Relaxed structures: Zr3Ti3Sn2Pb

In Zr3Ti3Sn2Pb, a fraction x of the Ti atoms was replaced by Nb. Every composition used one cell of 9 atoms with 3 of these sites, and the atoms and the lattice relaxed.

Zr3Ti2NbSn2Pb (Amm2), relaxed in PBEsol:
{"group": "Amm2", "cell": {"a": 3.84, "b": 12.908, "c": 7.506}, "sites": [["Nb", "2b", 0.5, 0, 0.7406], ["Pb", "2a", 0, 0, 0.009], ["Sn", "4e", 0.5, 0.1688, 0.4955], ["Ti", "4e", 0.5, 0.1316, 0.1311], ["Zr", "2a", 0, 0, 0.4122], ["Zr", "4d", 0, 0.1994, 0.7924]]}

Zr3Ti2NbSn2Pb (Amm2), relaxed in HSE06:
{"group": "Amm2", "cell": {"a": 3.898, "b": 12.9, "c": 7.517}, "sites": [["Nb", "2b", 0.5, 0, 0.7437], ["Pb", "2a", 0, 0, 0.008], ["Sn", "4e", 0.5, 0.1688, 0.4962], ["Ti", "4e", 0.5, 0.1298, 0.1302], ["Zr", "2a", 0, 0, 0.4115], ["Zr", "4d", 0, 0.2, 0.792]]}

Zr3TiNb2Sn2Pb (Amm2), relaxed in PBEsol:
{"group": "Amm2", "cell": {"a": 3.83, "b": 13.07, "c": 7.486}, "sites": [["Nb", "4e", 0.5, 0.1319, 0.131], ["Pb", "2a", 0, 0, 0.9914], ["Sn", "4e", 0.5, 0.1641, 0.5045], ["Ti", "2b", 0.5, 0, 0.7348], ["Zr", "2a", 0, 0, 0.3982], ["Zr", "4d", 0, 0.2066, 0.8023]]}

Zr3TiNb2Sn2Pb (Amm2), relaxed in HSE06:
{"group": "Amm2", "cell": {"a": 3.915, "b": 13.042, "c": 7.46}, "sites": [["Nb", "4e", 0.5, 0.1297, 0.129], ["Pb", "2a", 0, 0, 0.9918], ["Sn", "4e", 0.5, 0.1643, 0.504], ["Ti", "2b", 0.5, 0, 0.7392], ["Zr", "2a", 0, 0, 0.4], ["Zr", "4d", 0, 0.2065, 0.8015]]}

Zr3Nb3Sn2Pb (P-62m), relaxed in PBEsol:
{"group": "P-62m", "cell": {"a": 7.62, "c": 3.746}, "sites": [["Nb", "3g", 0, 0.731, 0.5], ["Pb", "1a", 0, 0, 0], ["Sn", "2d", "1/3", "2/3", 0.5], ["Zr", "3f", 0, 0.3967, 0]]}

Zr3Nb3Sn2Pb (P-62m), relaxed in HSE06:
{"group": "P-62m", "cell": {"a": 7.657, "c": 3.764}, "sites": [["Nb", "3g", 0, 0.7327, 0.5], ["Pb", "1a", 0, 0, 0], ["Sn", "2d", "1/3", "2/3", 0.5], ["Zr", "3f", 0, 0.3928, 0]]}
